Relaxed crystal structures

WNiBe (Pnma), relaxed in r2SCAN:
{"group": "Pnma", "cell": {"a": 5.899, "b": 3.29, "c": 6.774}, "sites": [["W", "4c", 0.028, 0.25, 0.667], ["Ni", "4c", 0.1426, 0.25, 0.0615], ["Be", "4c", 0.7734, 0.25, 0.1291]]}

TaNiB (Pnma), relaxed in PBEsol:
{"group": "Pnma", "cell": {"a": 5.805, "b": 3.295, "c": 6.734}, "sites": [["Ta", "4c", 0.0291, 0.25, 0.6785], ["Ni", "4c", 0.1415, 0.25, 0.0568], ["B", "4c", 0.7619, 0.25, 0.1244]]}

Ta3WCoNi3B4 (Pm), relaxed in r2SCAN:
{"group": "Pm", "cell": {"a": 5.786, "b": 3.286, "c": 6.718, "beta": 90.43}, "sites": [["W", "1a", 0.029, 0, 0.679], ["Ta", "1a", 0.5258, 0, 0.8224], ["Ta", "1b", 0.9723, 0.5, 0.3296], ["Ta", "1b", 0.4701, 0.5, 0.1826], ["Ni", "1a", 0.1387, 0, 0.0613], ["Ni", "1a", 0.6433, 0, 0.4458], ["Ni", "1b", 0.8566, 0.5, 0.9458], ["Co", "1b", 0.3591, 0.5, 0.5607], ["B", "1a", 0.7616, 0, 0.1271], ["B", "1a", 0.2668, 0, 0.3908], ["B", "1b", 0.231, 0.5, 0.8697], ["B", "1b", 0.7363, 0.5, 0.6298]]}

TaNiB (Pmmn), relaxed in r2SCAN:
{"group": "Pmmn", "origin": 2, "cell": {"a": 3.306, "b": 16.862, "c": 5.852}, "sites": [["Ta", "4e", 0.25, 0.9284, 0.5314], ["Ta", "4e", 0.25, 0.8727, 0.0268], ["Ta", "2b", 0.25, 0.75, 0.6448], ["Ni", "4e", 0.25, 0.022, 0.1431], ["Ni", "4e", 0.25, 0.1751, 0.6396], ["Ni", "2a", 0.25, 0.25, 0.0132], ["B", "4e", 0.25, 0.0498, 0.7624], ["B", "4e", 0.25, 0.1499, 0.2633], ["B", "2b", 0.25, 0.75, 0.2368]]}
